Relaxed structures: P63/mmc La(0001) on Im-3m V(111)

4 cells of La(0001) on 3 of V(111), with [2-1-10] along [1-21]; the film is strained by −2.7% and −2.7% in the plane and +3.9% along its normal. The learned potential PET-MAD placed the film on the substrate, for up to three pairs of terminations. DFT then relaxed up to 6 Å on each side of the interface, with the rest of the substrate held and the rest of the film rigid, and the same atoms of each slab alone.

The interface (La16V42), relaxed in r2SCAN+rVV10:
58
Lattice="0 7.2968 0 -6.3192 -3.6484 0 0 0 35.84" pbc="T T F"
V -6.311 -1.221 7.097
V -4.205 2.427 7.097
V -2.098 6.075 7.097
V -4.204 -0.007 7.883
V -6.311 3.641 7.883
V -2.098 3.641 7.883
V -6.313 1.209 8.463
V -2.1 1.209 8.463
V -4.207 4.857 8.463
V -6.315 -1.219 9.4
V -4.209 2.43 9.4
V -2.102 6.078 9.4
V -4.21 -0.002 10.278
V -6.316 3.646 10.278
V -2.103 3.646 10.278
V -6.318 1.215 11.148
V -2.106 1.215 11.148
V -4.212 4.863 11.148
V -2.106 -1.216 11.99
V -4.213 2.432 11.99
V 0 2.432 11.99
V -4.212 0 12.804
V 0 0 12.799
V -2.106 3.648 12.794
V -4.22 -2.425 13.673
V -2.1 1.218 13.67
V -0.002 4.861 13.673
V -0.003 2.435 14.519
V -2.109 -1.212 14.566
V -4.214 2.433 14.569
V -4.219 -0.003 15.375
V -0.01 0.004 15.376
V -2.108 3.65 15.379
V -2.137 1.203 16.305
V -4.178 4.847 16.31
V -0.01 4.909 16.314
V -6.306 -1.206 17.04
V -2.117 -1.222 17.103
V -4.229 2.438 17.084
V -4.325 -0.061 17.739
V -0.056 0.166 17.742
V -2.001 3.527 17.742
La -6.262 2.035 19.633
La -3.512 4.479 19.631
La -2.81 0.855 19.673
La -6.312 -1.197 20.243
La -4.165 2.58 22.924
La -4.129 -1.062 23.04
La -1.033 0.596 23.029
La -1.085 4.407 23.032
La -3.166 0.753 25.985
La -0.006 2.577 25.985
La -3.166 4.401 25.985
La -0.006 6.225 25.985
La -5.285 -2.896 28.899
La -2.125 -1.072 28.899
La -5.285 0.752 28.899
La -2.125 2.576 28.899

The strained slab of P63/mmc La(0001) alone (La16), relaxed in r2SCAN+rVV10:
16
Lattice="0 7.2968 0 -6.3192 -3.6484 0 0 0 22.4" pbc="T T F"
La -2.619 1.895 6.861
La -5.809 3.734 6.853
La -2.613 5.597 6.86
La -5.743 0.158 6.957
La -0.476 1.978 9.708
La -3.675 3.747 9.684
La -3.624 0.103 9.764
La -0.537 5.611 9.759
La -5.708 0.217 12.829
La -2.548 2.041 12.829
La -5.708 3.865 12.829
La -2.548 5.689 12.829
La -4.667 -1.608 15.743
La -1.507 0.216 15.743
La -4.667 2.04 15.743
La -1.507 3.865 15.743
